Relaxed point defects in PbZrO3 (Pbam)

Each is one defect in a periodic cell, named by the atoms that it adds and removes. Nearby atoms may have rearranged, and its site needn't be the most stable one. Unless it was free, the lattice is the bulk crystal's, which may come from another functional.

One interstitial P atom (O48PPb16Zr16, charge -1), loosely relaxed in r2SCAN:
81
Lattice="-5.9167 0 8.221 5.9167 0 8.221 0 11.8255 0" pbc="T T T"
O -0.203 8.995 1.714
O 0.125 2.897 1.788
Zr 1.41 4.488 2.03
Zr -1.436 7.415 2.03
O 0.004 5.964 2.185
Zr 1.475 10.367 2.151
O -0.018 0.03 2.425
Pb 0.961 1.715 4.093
O -1.673 1.758 4.1
O 1.64 4.252 4.099
Pb -1.833 4.457 4.066
Pb 1.767 7.336 4.11
O -1.669 7.819 4.096
O 0.93 9.663 4.066
Pb -1.311 10.378 4.093
P 2.968 0 4.633
O -2.944 5.909 5.714
O -0.031 0.035 5.8
O 2.977 5.899 5.911
O 0.025 5.975 6.023
Zr 1.396 10.307 6.071
Zr -1.557 1.48 6.196
Zr 1.424 4.48 6.166
Zr -1.456 7.387 6.167
Zr -4.359 10.363 6.199
O -2.939 11.814 6.218
O 3.161 3.078 6.336
O 2.727 8.729 6.311
O 0.154 2.86 6.354
O -3.171 8.704 6.437
O -0.261 9.023 6.447
O 2.97 11.822 6.407
O -2.776 3.107 6.46
Pb 4.173 4.381 8.147
O 4.801 1.163 8.182
Pb 1.225 1.48 8.172
O -4.135 4.8 8.207
O 1.776 4.789 8.21
O -1.787 7.052 8.206
O 4.135 7.056 8.211
Pb 1.737 7.455 8.165
Pb 4.692 10.366 8.181
O 1.117 10.665 8.179
O -1.176 1.171 8.27
Pb -4.66 1.497 8.272
Pb -1.738 4.354 8.301
Pb -4.189 7.485 8.302
Pb -1.263 10.356 8.278
O -4.738 10.663 8.267
O 0.204 2.84 9.939
O 3.136 3.102 9.972
O 2.78 8.738 9.974
O -0.12 8.936 10.008
O -2.783 3.075 10.101
O -3.136 8.761 10.113
O 2.959 0.007 10.179
Zr 4.367 1.481 10.219
Zr 1.432 4.433 10.25
Zr -1.417 7.359 10.249
Zr 1.551 10.36 10.219
O -2.962 0.007 10.327
Zr -1.482 1.47 10.373
O -0.016 5.871 10.399
O -2.953 5.911 10.499
O 0.019 11.81 10.641
O 2.957 5.92 10.676
Pb 1.304 1.469 12.309
O -0.935 2.17 12.288
O 1.668 4.021 12.316
Pb -1.767 4.527 12.312
Pb 1.835 7.404 12.314
O -1.638 7.579 12.321
Pb -0.956 10.118 12.316
O 1.675 10.085 12.32
O 0.045 11.814 14.018
O 0.01 5.899 14.244
Zr -1.399 1.536 14.291
Zr 1.457 4.453 14.386
Zr -1.423 7.358 14.392
O -0.17 8.992 14.568
O 0.238 2.84 14.676

One interstitial P atom (O48PPb16Zr16, charge +1), relaxed in r2SCAN:
81
Lattice="-5.9167 0 8.221 5.9167 0 8.221 0 11.8255 0" pbc="T T T"
O 0.138 2.865 1.841
O -0.097 8.999 1.816
Zr 1.42 4.478 1.998
Zr -1.388 7.437 2.066
O -0.019 5.916 2.214
Zr 1.549 10.431 2.158
O -0.095 0.009 2.411
Pb -1.752 4.52 4.021
O -1.901 1.713 4.116
Pb 0.875 1.762 4.062
O 1.68 4.17 4.086
O -1.604 7.791 4.13
O 1.136 9.865 4.149
Pb -1.231 10.38 4.083
P 2.952 0.107 4.227
Pb 1.781 7.368 4.178
O -2.904 5.879 5.738
O 3.043 5.831 5.83
O -0.07 11.813 5.777
O 2.895 11.806 5.869
O 0.083 6.005 6.02
Zr -1.517 1.488 6.176
Zr 1.421 4.451 6.171
Zr -1.427 7.381 6.201
Zr 1.351 10.227 6.224
Zr -4.367 10.384 6.201
O 0.073 2.931 6.337
O 2.743 8.698 6.347
O -3.036 0.096 6.36
O 3.079 3.008 6.404
O -3.154 8.714 6.413
O -0.196 8.97 6.53
O -2.865 3.026 6.569
O 4.541 1.146 8.204
O -1.043 1.214 8.194
Pb 1.396 1.479 8.174
Pb -1.755 4.408 8.199
Pb 4.166 4.409 8.163
O -4.16 4.847 8.193
O 1.761 4.785 8.231
O -1.789 7.037 8.237
O 4.165 7.045 8.236
Pb 4.76 10.287 8.192
O 1.275 10.78 8.195
Pb -4.363 1.367 8.277
Pb 1.758 7.442 8.27
Pb -4.189 7.545 8.276
O -4.756 10.644 8.278
Pb -1.306 10.404 8.463
O -3.033 0.176 9.865
O -2.764 3.073 9.958
O 3.189 3.189 9.988
O 2.879 8.835 9.996
O -0.028 8.89 10.035
O -3.015 8.889 10.075
Zr -1.402 1.515 10.159
Zr 4.377 1.518 10.219
O 0.277 2.738 10.216
O 2.723 0.256 10.293
Zr 1.454 4.468 10.29
Zr -1.399 7.356 10.27
Zr 1.568 10.384 10.259
O -0.021 5.854 10.456
O -0.199 11.62 10.499
O -2.937 5.903 10.613
O 2.941 5.977 10.693
O -1.861 1.337 12.306
Pb 1.59 1.52 12.259
O 1.778 3.998 12.325
Pb -1.832 4.554 12.323
O -1.647 7.617 12.339
Pb -0.966 10.095 12.315
O 1.659 10.198 12.343
Pb 1.846 7.442 12.399
O 0.056 5.929 14.175
O -0.09 11.728 14.152
O 0.105 2.894 14.399
Zr 1.462 4.457 14.372
Zr -1.394 7.352 14.412
Zr -1.343 1.545 14.479
O -0.102 8.922 14.67

One interstitial P atom (O48PPb16Zr16, charge +3), loosely relaxed in r2SCAN:
81
Lattice="-5.9167 0 8.221 5.9167 0 8.221 0 11.8255 0" pbc="T T T"
O -0.111 8.94 1.904
O 0.215 2.741 1.976
Zr 1.373 4.506 1.996
Zr -1.426 7.345 2.049
O -0.164 11.737 2.319
O -0.091 5.821 2.376
Pb 1.532 1.495 3.907
Pb -1.134 10.234 3.945
O 1.774 3.996 4.021
Pb -1.723 4.463 4.023
O -1.81 1.815 4.143
Pb 1.782 7.341 4.05
O -1.605 7.747 4.117
O 1.304 10.055 4.111
O 2.89 5.992 5.752
O -3.049 5.993 5.867
O -0.17 11.635 5.928
Zr -1.309 1.377 6.026
O -3.162 0.237 6.084
O 2.751 0.181 6.102
Zr 4.381 1.478 6.11
Zr 1.487 4.369 6.076
O -0.03 5.834 6.093
Zr -1.395 7.391 6.121
O 0.168 2.789 6.192
O 3.25 3.26 6.246
Zr 1.551 10.33 6.155
Zr -4.319 10.358 6.157
O -2.992 8.839 6.396
O 2.917 8.848 6.453
O -0.018 8.864 6.533
O -2.691 3.185 6.863
Pb -5.132 1.08 8.223
Pb 1.687 1.305 8.217
O -1.625 1.452 8.218
O 4.074 1.553 8.219
P -2.916 2.41 8.217
Pb 4.194 4.257 8.219
O 1.655 4.578 8.218
O -4.539 4.804 8.218
Pb -0.946 4.806 8.218
O -1.713 7.073 8.219
O 4.272 7.104 8.219
Pb -4.089 7.509 8.216
Pb 1.736 7.496 8.221
Pb 4.691 10.073 8.219
Pb -1.151 10.172 8.22
O -4.623 10.433 8.218
O 1.27 10.719 8.219
O -2.691 3.186 9.571
O -0.019 8.864 9.905
O -2.991 8.84 10.041
O 2.916 8.847 9.986
O 0.166 2.79 10.244
O 3.25 3.26 10.191
O -3.163 0.238 10.35
O 2.753 0.179 10.341
Zr 4.379 1.479 10.328
O -0.031 5.832 10.34
Zr -1.396 7.39 10.318
Zr 1.55 10.331 10.282
Zr -4.319 10.358 10.281
Zr -1.31 1.378 10.411
Zr 1.487 4.367 10.362
O -0.171 11.636 10.509
O -3.05 5.995 10.573
O 2.889 5.994 10.684
O -1.809 1.811 12.295
O -1.603 7.747 12.321
O 1.3 10.053 12.326
O 1.773 3.997 12.415
Pb -1.722 4.465 12.418
Pb 1.784 7.342 12.39
Pb 1.532 1.494 12.534
Pb -1.133 10.233 12.489
O -0.093 5.821 14.065
O -0.163 11.735 14.121
Zr 1.373 4.506 14.442
Zr -1.427 7.347 14.389
O 0.216 2.74 14.461
O -0.11 8.938 14.535

One interstitial P atom (O48PPb16Zr16, charge +5), loosely relaxed in r2SCAN:
81
Lattice="-5.9167 0 8.221 5.9167 0 8.221 0 11.8255 0" pbc="T T T"
O 0.399 2.657 1.92
O -0.314 9.187 1.893
Zr 1.469 4.603 2.117
O 0.02 5.952 2.147
Zr -1.435 7.394 2.058
O 0.373 0.379 2.167
O -1.318 1.724 4.117
O 1.588 4.171 4.139
Pb -1.792 4.391 4.126
O -1.57 7.786 4.115
O 1.248 10.095 4.073
Pb 1.86 7.476 4.217
Pb -1.183 10.196 4.216
Pb 1.193 1.578 4.658
O 2.963 5.945 5.807
O -0.017 0.024 5.932
O -2.945 5.91 5.852
O 2.818 0.114 6.049
Zr 4.309 1.474 6.147
Zr -1.433 7.384 6.144
Zr -4.395 10.237 6.135
O -3.126 0.105 6.161
Zr -1.592 1.451 6.186
Zr 1.449 4.52 6.183
O -0.066 5.858 6.19
Zr 1.516 10.334 6.166
O 3.179 3.156 6.327
O 2.77 8.731 6.275
O -0.211 9.048 6.332
O 0.263 2.771 6.364
O -2.758 3.112 6.372
O -3.089 8.749 6.412
Pb -4.73 1.219 7.594
Pb -1.698 4.528 8.068
Pb 4.647 10.341 8.136
O -1.189 1.209 8.228
O 4.687 1.232 8.212
Pb 1.233 1.437 8.21
Pb 4.195 4.398 8.221
O -4.098 4.76 8.249
O 1.86 4.789 8.244
O -1.794 7.03 8.228
O 4.14 7.107 8.226
Pb -4.144 7.385 8.168
Pb 1.726 7.422 8.244
Pb -1.184 10.302 8.228
O -4.773 10.584 8.204
O 1.208 10.617 8.22
P -4.377 1.489 10.135
O 0.137 2.892 10.082
O 3.214 3.122 10.097
O -3.145 8.711 10.083
O 2.705 8.654 10.115
O -0.216 9.02 10.092
O -3.22 2.613 10.167
Zr -4.449 10.198 10.233
O -3.256 0.299 10.258
Zr -1.323 1.477 10.281
Zr 4.319 1.46 10.286
Zr 1.47 4.471 10.284
Zr -1.387 7.347 10.27
Zr 1.562 10.333 10.268
O 0.155 6.023 10.417
O 3.054 11.738 10.365
O -0.054 11.774 10.517
O -2.808 5.756 10.602
O 3.026 5.913 10.687
Pb 1.747 7.334 12.208
O -1.3 1.775 12.326
O 1.663 4.084 12.334
O -1.627 7.73 12.321
O 1.263 10.047 12.323
Pb -1.133 10.173 12.285
Pb 1.187 1.59 12.38
Pb -1.723 4.473 12.508
O 0.039 0.072 14.227
O -0.048 5.852 14.238
Zr 1.457 4.478 14.407
Zr -1.408 7.373 14.417
O 0.257 2.764 14.479
O -0.211 9.035 14.53

One interstitial P atom (O48PPb16Zr16, charge -2, atomic moments summing to 0.7 μB), loosely relaxed in r2SCAN:
81
Lattice="-5.9167 0 8.221 5.9167 0 8.221 0 11.8255 0" pbc="T T T"
O -0.193 8.981 1.792
O 0.585 2.389 1.917
Zr -1.447 1.562 2.076
Zr 1.329 4.383 2.083
P -1.449 4.481 2.107
O 0.341 6.318 2.184
O -0.04 11.717 2.481
Pb 1.27 1.443 4.001
Pb 1.705 7.314 3.993
O -1.241 1.825 4.14
O 1.305 4.106 4.134
O -1.669 7.626 4.113
O 1.33 9.958 4.13
Pb -1.193 10.409 4.108
Pb -1.435 4.316 4.768
O 3 5.854 5.772
O 0.011 11.805 5.842
O -2.995 5.928 5.939
O 3.091 11.689 5.957
O -2.895 11.762 5.968
O 0.051 5.99 6.095
Zr -1.491 1.413 6.219
Zr 4.379 1.447 6.161
Zr -4.442 4.444 6.183
Zr 1.487 4.454 6.181
Zr -1.437 7.419 6.215
Zr -4.353 10.344 6.212
Zr 1.557 10.344 6.163
O -2.954 2.912 6.288
O 2.931 2.872 6.314
O -3.127 8.74 6.353
O 2.832 8.765 6.436
O -0.183 9.017 6.433
O 0.044 2.944 6.574
Pb 4.383 4.558 7.67
Pb -4.623 1.475 8.12
O 4.751 1.243 8.23
O 1.777 4.734 8.217
O 4.206 7.014 8.198
O -1.773 7.119 8.249
Pb -1.123 10.293 8.243
O -4.637 10.683 8.246
O 1.211 10.67 8.224
O -1.327 1.1 8.252
Pb 1.302 1.66 8.313
O -4.415 4.665 8.26
Pb -4.264 7.298 8.374
Pb 1.697 7.467 8.363
Pb 4.595 10.269 8.393
Pb -1.416 4.375 8.533
O 2.969 8.954 9.828
O 0.057 2.966 9.884
O -0.055 8.903 10.016
O 2.708 2.647 10.09
O -3.158 8.675 10.138
O -2.718 3.162 10.202
Zr -1.517 1.439 10.299
Zr 1.649 4.506 10.291
O -0.229 5.69 10.304
Zr 4.395 7.32 10.301
Zr -1.416 7.403 10.279
Zr -4.403 10.328 10.3
Zr 1.609 10.427 10.301
O 3.124 11.757 10.434
O -3 0.027 10.498
O 2.378 6.484 10.461
O 0.06 0.05 10.58
O -2.978 5.862 10.642
Pb -1.575 4.489 12.099
O -1.261 1.812 12.328
O 1.432 4.2 12.31
O -1.532 7.7 12.313
O 1.383 9.994 12.316
Pb 1.233 1.594 12.415
Pb 1.682 7.405 12.548
Pb -1.101 10.381 12.462
O 0.073 0.024 14.012
O 0.04 5.983 14.277
Zr -1.468 7.444 14.363
O 0.129 2.836 14.536
O -0.188 9.047 14.539

One interstitial P atom (O48PPb16Zr16, atomic moments summing to 0.7 μB), loosely relaxed in r2SCAN:
81
Lattice="-5.9167 0 8.221 5.9167 0 8.221 0 11.8255 0" pbc="T T T"
O -0.212 8.999 1.7
O 0.182 2.848 1.855
Zr 1.427 4.496 2.024
Zr -1.439 7.409 2.034
Zr 1.471 10.359 2.141
O 0.002 5.953 2.173
O -0.022 0.017 2.432
Pb 0.922 1.749 4.06
O -1.517 1.805 4.095
O 1.621 4.2 4.096
Pb -1.822 4.454 4.062
Pb 1.753 7.345 4.108
O -1.659 7.798 4.095
O 0.933 9.669 4.064
Pb -1.289 10.381 4.081
P 2.961 0.002 4.684
O -2.947 5.91 5.727
O -0.03 0.009 5.796
O 2.971 5.906 5.888
O 0.022 5.966 6.026
Zr 1.363 10.272 6.092
O -2.944 11.818 6.148
Zr -1.549 1.471 6.196
Zr 1.429 4.479 6.161
Zr -1.463 7.379 6.164
Zr -4.369 10.372 6.198
O 0.184 2.832 6.338
O 3.176 3.089 6.328
O 2.719 8.726 6.314
O -2.769 3.098 6.44
O -3.172 8.719 6.421
O 2.969 11.819 6.389
O -0.264 9.009 6.465
O 4.808 1.177 8.192
Pb 1.219 1.51 8.179
Pb 4.174 4.399 8.161
O -4.123 4.793 8.209
O 1.79 4.784 8.205
O -1.796 7.057 8.209
O 4.122 7.059 8.205
Pb 1.74 7.435 8.172
Pb 4.698 10.334 8.183
O 1.109 10.655 8.188
O -1.177 1.165 8.258
Pb -4.638 1.502 8.282
Pb -1.731 4.354 8.273
Pb -4.192 7.488 8.28
Pb -1.281 10.344 8.286
O -4.737 10.667 8.257
O 0.215 2.836 9.923
O 3.15 3.105 9.994
O 2.771 8.74 9.993
O -2.76 3.088 10.092
O -3.153 8.758 10.099
O -0.177 8.988 10.08
O 2.955 0.009 10.248
Zr 4.366 1.476 10.204
Zr -1.432 7.349 10.246
Zr 1.549 10.364 10.204
Zr 1.436 4.435 10.254
O -2.964 0.013 10.364
Zr -1.474 1.48 10.361
O -0.013 5.88 10.39
O -2.958 5.919 10.538
O 2.956 5.921 10.656
O 0.019 11.822 10.651
Pb 1.286 1.457 12.291
O -0.937 2.169 12.285
O 1.658 4.04 12.315
Pb -1.752 4.507 12.313
Pb 1.823 7.393 12.307
O -1.618 7.639 12.319
O 1.516 10.033 12.316
Pb -0.919 10.082 12.285
O 0.046 0.017 14.016
O 0.004 5.9 14.248
Zr -1.365 1.567 14.315
Zr 1.464 4.46 14.382
Zr -1.429 7.359 14.384
O -0.198 9.019 14.552
O 0.241 2.852 14.698

One interstitial P atom (O48PPb16Zr16, charge +2, atomic moments summing to 0.7 μB), loosely relaxed in r2SCAN:
81
Lattice="-5.9167 0 8.221 5.9167 0 8.221 0 11.8255 0" pbc="T T T"
O -0.161 3.214 1.809
O -0.185 9.039 1.905
P -1.181 4.439 2.02
O -0.223 5.734 2.129
O 0.213 0.206 2.33
Pb 1.214 1.408 4.139
O -1.227 1.802 4.132
O 1.229 4.125 4.087
O -1.686 7.783 4.124
O 1.363 10.028 4.127
Pb 1.796 7.44 4.225
Pb -1.156 10.259 4.214
Pb -1.452 4.271 4.729
O -3.011 5.932 5.839
O 0.158 0.119 5.851
O 2.953 5.901 5.891
O 3.143 11.653 6.01
Zr 4.387 1.43 6.143
Zr 1.492 4.421 6.1
O 0.005 5.965 6.067
O -2.786 11.644 6.058
Zr -1.507 1.381 6.218
O -2.961 2.9 6.244
Zr -1.434 7.41 6.194
Zr -4.372 10.328 6.167
Zr 1.557 10.367 6.207
O 2.955 2.915 6.311
Zr -4.403 4.404 6.275
O 2.706 8.656 6.342
O -0.248 9.082 6.309
O -3.184 8.689 6.431
O -0.058 3.035 6.513
Pb 4.328 4.525 7.566
Pb -4.772 1.345 8.072
O -1.249 1.1 8.244
O 1.635 4.738 8.218
O -1.724 7.141 8.24
O 4.179 7.12 8.213
Pb 1.738 7.339 8.209
Pb -1.265 10.294 8.241
Pb 4.667 10.338 8.246
O 1.191 10.627 8.227
O -4.711 10.657 8.242
O 4.684 1.146 8.257
O -4.304 4.769 8.272
Pb -4.137 7.423 8.275
Pb 1.236 1.533 8.355
Pb -1.199 4.368 8.371
O -0.002 3.036 9.903
O 2.802 8.795 9.944
O -3.111 8.756 10.033
O 2.762 2.654 10.168
O -2.826 2.989 10.157
O -0.208 9.058 10.169
Zr 4.344 1.329 10.329
Zr -1.487 1.406 10.309
Zr -4.168 4.426 10.309
Zr 1.645 4.407 10.271
Zr -1.416 7.399 10.279
Zr 4.363 7.543 10.281
Zr -4.352 10.36 10.3
Zr 1.52 10.352 10.29
O -0.11 5.804 10.398
O 0.26 0.232 10.488
O 3.17 11.579 10.467
O -2.782 11.69 10.493
O -3.034 6.016 10.609
O 2.766 6.12 10.608
Pb -1.108 4.411 12.232
O -1.158 1.809 12.344
O 1.268 4.132 12.33
O -1.688 7.792 12.34
O 1.316 10.108 12.348
Pb -1.203 10.218 12.326
Pb 1.294 1.476 12.363
Pb 1.752 7.267 12.432
O -0.036 5.916 14.221
O 0.237 0.22 14.262
Zr -1.421 7.444 14.395
O -0.246 9.1 14.539
O -0.008 2.989 14.695

One interstitial P atom (O48PPb16Zr16, charge +4, atomic moments summing to 0.7 μB), loosely relaxed in r2SCAN:
81
Lattice="-5.9167 0 8.221 5.9167 0 8.221 0 11.8255 0" pbc="T T T"
O -0.293 9.174 1.901
O 0.355 2.678 1.952
Zr 1.455 4.584 2.11
Zr -1.431 7.409 2.058
O 0.004 5.939 2.167
O 0.362 0.376 2.281
O -1.392 1.749 4.107
O 1.623 4.199 4.147
Pb -1.785 4.417 4.061
O -1.606 7.771 4.123
O 1.279 10.03 4.097
Pb 1.834 7.481 4.245
Pb -1.182 10.251 4.243
Pb 1.333 1.618 4.672
O 0.061 0.056 5.904
O 3.055 5.857 5.867
O 2.926 0.014 6.022
O -2.77 5.731 5.962
Zr -1.536 1.443 6.131
O 0.084 6.029 6.15
Zr -1.439 7.397 6.148
Zr -4.382 10.249 6.144
O -2.894 11.704 6.082
Zr 4.366 1.472 6.181
Zr 1.429 4.532 6.188
Zr 1.53 10.347 6.182
O 3.048 3.032 6.346
O 2.703 8.665 6.286
O -0.277 9.109 6.335
O 0.176 2.843 6.356
O -2.89 2.959 6.422
O -3.197 8.63 6.373
Pb -4.534 1.346 7.454
Pb -1.781 4.566 8.001
O -1.181 1.169 8.232
O 4.689 1.165 8.22
Pb 1.211 1.501 8.216
Pb 4.173 4.403 8.193
O -4.137 4.747 8.246
O 1.825 4.786 8.247
O -1.794 7.064 8.233
O 4.144 7.116 8.238
Pb -4.178 7.391 8.191
Pb 1.705 7.413 8.248
Pb -1.208 10.326 8.23
Pb 4.68 10.39 8.152
O -4.75 10.562 8.205
O 1.192 10.639 8.226
P -4.418 1.473 10.035
O 0.148 2.867 10.101
O 3.2 3.12 10.069
O -3.153 8.704 10.098
O 2.7 8.653 10.144
O -0.2 9.004 10.077
O -3.24 2.613 10.211
O -3.245 0.271 10.291
Zr -1.369 1.474 10.286
Zr 4.321 1.466 10.283
Zr 1.452 4.487 10.286
Zr -1.404 7.364 10.283
Zr -4.432 10.213 10.258
Zr 1.541 10.334 10.267
O 0.146 6.03 10.431
O 3.009 11.769 10.389
O -2.796 5.721 10.567
O -0.04 11.798 10.583
O 3.034 5.896 10.66
Pb 1.738 7.418 12.178
Pb 1.168 1.541 12.297
O -1.323 1.793 12.323
O 1.683 4.099 12.332
O -1.643 7.705 12.335
O 1.279 9.981 12.32
Pb -1.141 10.245 12.374
Pb -1.753 4.472 12.47
O 0.044 0.039 14.088
O 0.081 5.998 14.259
Zr 1.424 4.485 14.369
Zr -1.406 7.387 14.421
O 0.076 2.932 14.513
O -0.264 9.084 14.522

One interstitial Fe atom (FeO48Pb16Zr16, charge +2, atomic moments summing to 3.9 μB), loosely relaxed in r2SCAN:
81
Lattice="-5.9167 0 8.221 5.9167 0 8.221 0 11.8255 0" pbc="T T T"
O -0.141 8.989 1.703
O 0.143 2.871 1.972
Zr -1.435 7.397 2.046
Zr 1.413 4.52 2.117
Zr 1.451 10.299 2.11
O -0.013 5.948 2.261
O -0.039 11.804 2.433
Pb 1.161 1.482 3.981
Pb -1.8 4.454 4.047
O -1.372 1.841 4.097
O 1.629 4.063 4.139
O -1.656 7.782 4.078
O 1.352 10.003 4.119
Pb 1.782 7.398 4.177
Pb -1.181 10.389 4.22
O 0.004 0.029 5.786
O -2.972 5.925 5.777
O 2.95 5.918 5.824
O -0.033 5.879 5.953
O 2.957 0.003 6.055
Zr -1.468 1.551 6.107
Zr -1.437 7.334 6.101
O -2.97 0.014 6.217
Zr 4.349 1.467 6.171
Zr 1.413 4.454 6.171
Zr 1.545 10.387 6.17
O -0.146 8.957 6.263
O -2.798 3.105 6.37
O -3.144 8.742 6.381
O 2.811 8.779 6.446
O 0.13 2.848 6.51
O 3.064 3.049 6.462
Fe -2.97 0.012 8.218
O -1.375 1.151 8.219
O 4.712 1.257 8.22
Pb 1.282 1.54 8.207
Pb -4.839 2 8.214
Pb -1.776 4.347 8.214
Pb 4.11 4.4 8.212
O -4.253 4.628 8.218
O 1.755 4.816 8.219
O 4.14 7.027 8.219
O -1.694 7.195 8.219
Pb -4.158 7.51 8.222
Pb 1.787 7.459 8.228
Pb -1.089 9.855 8.225
Pb 4.621 10.309 8.23
O 1.187 10.605 8.218
O -4.567 10.698 8.219
O 0.146 2.833 9.935
O 3.092 3.078 9.994
O 2.838 8.807 9.973
O -2.783 3.117 10.071
O -3.129 8.753 10.054
O -2.98 0.022 10.22
O -0.125 8.938 10.169
Zr -1.467 1.548 10.327
Zr 4.35 1.465 10.266
Zr 1.411 4.456 10.263
Zr -1.437 7.336 10.34
Zr 1.545 10.387 10.269
O 2.936 0.026 10.382
O -0.059 5.853 10.486
O 2.928 5.941 10.612
O -0.007 0.018 10.657
O -2.983 5.933 10.66
Pb -1.182 10.392 12.239
O -1.377 1.84 12.34
O 1.629 4.067 12.295
Pb 1.775 7.395 12.287
O 1.357 10.003 12.319
Pb 1.161 1.481 12.441
Pb -1.794 4.458 12.364
O -1.655 7.779 12.362
O -0.029 11.812 14
O 0.013 5.972 14.174
Zr 1.415 4.517 14.317
Zr 1.45 10.302 14.33
Zr -1.433 7.394 14.396
O 0.126 2.886 14.469
O -0.157 9.005 14.727

One interstitial Fe atom (FeO48Pb16Zr16, charge +4, atomic moments summing to 3.8 μB), relaxed in r2SCAN:
81
Lattice="-5.9167 0 8.221 5.9167 0 8.221 0 11.8255 0" pbc="T T T"
O 0.277 2.788 1.915
O -0.294 9.167 1.888
Zr -1.42 7.397 2.05
Zr 1.474 4.586 2.101
O 0.252 0.255 2.234
O 0.054 5.986 2.178
O -1.336 1.757 4.13
O 1.629 4.165 4.139
Pb -1.784 4.424 4.096
O -1.582 7.791 4.113
O 1.271 10.052 4.085
Pb 1.851 7.448 4.175
Pb -1.167 10.233 4.163
Pb 1.186 1.569 4.676
O 2.983 5.946 5.809
O -0.015 0.017 5.893
O -2.87 5.849 5.885
O 2.809 0.133 6.023
O -3.066 0.052 6.142
Zr 4.328 1.475 6.142
O 0.004 5.93 6.135
Zr -1.426 7.394 6.139
Zr -4.393 10.249 6.134
Zr -1.59 1.447 6.182
Zr 1.451 4.535 6.178
Zr 1.523 10.327 6.164
O 3.174 3.152 6.332
O 2.779 8.741 6.311
O 0.252 2.79 6.361
O -2.82 3.052 6.419
O -3.099 8.738 6.408
O -0.204 9.057 6.351
Pb -4.698 1.294 7.607
Pb -1.753 4.517 8.061
O -1.147 1.168 8.221
O 4.68 1.236 8.202
Pb 1.239 1.467 8.242
Pb 4.201 4.378 8.219
O -4.111 4.801 8.239
O 1.852 4.802 8.236
O -1.773 7.058 8.227
O 4.147 7.118 8.226
Pb -4.147 7.414 8.183
Pb 1.736 7.422 8.223
Pb -1.198 10.31 8.206
Pb 4.681 10.354 8.165
O -4.754 10.582 8.203
O 1.21 10.635 8.219
O -3.066 2.779 10.106
O 0.133 2.909 10.061
O 3.169 3.103 10.076
O 2.694 8.647 10.133
O -3.149 8.71 10.084
O -0.238 9.07 10.117
Fe -4.361 1.508 10.244
Zr -4.42 10.245 10.245
O -3.101 0.165 10.321
Zr -1.36 1.482 10.271
Zr 4.347 1.472 10.288
Zr 1.462 4.475 10.277
Zr -1.386 7.359 10.266
Zr 1.568 10.356 10.259
O 0.176 6.061 10.419
O 3.074 11.738 10.375
O 0.04 0.025 10.558
O -2.825 5.81 10.616
O 3.049 5.898 10.673
Pb 1.762 7.372 12.165
Pb -1.125 10.196 12.249
O -1.296 1.794 12.321
O 1.674 4.109 12.329
O -1.612 7.761 12.322
O 1.282 10.028 12.319
Pb 1.17 1.554 12.352
Pb -1.741 4.459 12.486
O 0.063 0.095 14.191
O -0.02 5.897 14.24
Zr 1.442 4.496 14.381
Zr -1.403 7.393 14.404
O 0.199 2.832 14.484
O -0.208 9.049 14.547

One interstitial Fe atom (FeO48Pb16Zr16, charge -2), loosely relaxed in r2SCAN:
81
Lattice="-5.9167 0 8.221 5.9167 0 8.221 0 11.8255 0" pbc="T T T"
O 0.037 2.985 1.8
O -0.189 9.002 1.756
Zr 1.429 4.439 2.014
Zr -1.395 7.398 2.04
O 0.119 6.025 2.185
Zr 1.574 10.37 2.274
O 0.018 0.021 2.392
Pb 1.136 1.47 4.085
O -1.897 1.714 4.102
O 1.725 4.231 4.096
Pb -1.819 4.394 4.062
Pb 1.752 7.31 4.135
O -1.61 7.769 4.099
O 0.891 9.606 4.099
Pb -1.334 10.245 4.195
O -2.84 5.848 5.724
O 0.046 0.057 5.775
O 3.133 5.81 5.861
Zr 1.577 10.381 5.926
O 0.181 6.091 6.014
Zr -1.499 1.482 6.139
O 3.121 11.748 6.095
Zr 4.428 1.492 6.164
Zr 1.433 4.424 6.179
Zr -1.396 7.389 6.17
O 2.714 8.641 6.213
Zr -4.36 10.355 6.233
O -2.808 11.7 6.228
O -3.2 8.664 6.318
O -0.014 3.032 6.358
O 3.054 3.03 6.449
O -0.309 9.103 6.363
O -2.903 2.996 6.521
Pb -4.687 1.411 8.089
Pb 1.748 7.456 8.127
Pb -1.202 10.401 8.15
O 1.242 10.606 8.111
O -1.166 1.161 8.174
O 4.748 1.168 8.24
Pb -1.726 4.303 8.246
Pb 4.194 4.306 8.176
O -4.145 4.889 8.209
O 1.765 4.886 8.204
O -1.752 7.143 8.203
O 4.145 7.118 8.209
Pb -4.187 7.487 8.316
Pb 4.744 10.374 8.312
O -4.655 10.613 8.296
Pb 1.261 1.354 8.381
O 0.061 3.002 9.931
O 3.054 3.036 9.927
O -2.844 3.042 9.963
O 2.79 8.72 10.053
O -0.181 9.067 10.134
Zr 1.44 4.436 10.249
Zr -1.388 7.354 10.238
O -3.151 8.679 10.183
Zr 1.564 10.333 10.195
O 3.019 11.794 10.163
O 0.237 0.218 10.34
Zr -1.493 1.492 10.257
Zr 4.418 1.469 10.288
O -2.816 11.764 10.329
O 0.134 6.017 10.415
O -2.804 5.825 10.546
O 3.045 5.869 10.684
Fe -2.666 0.158 12.323
Pb 1.367 1.202 12.302
O -1.354 1.711 12.32
O 1.675 4.077 12.322
Pb -1.804 4.508 12.307
O -1.538 7.619 12.324
Pb -1.152 9.998 12.322
O 1.529 10.391 12.316
Pb 1.84 7.299 12.362
O 0.177 6.057 14.217
O 0.268 0.244 14.285
Zr 1.447 4.428 14.391
Zr -1.384 7.347 14.405
O -0.223 9.092 14.526
O 0.039 3.031 14.719
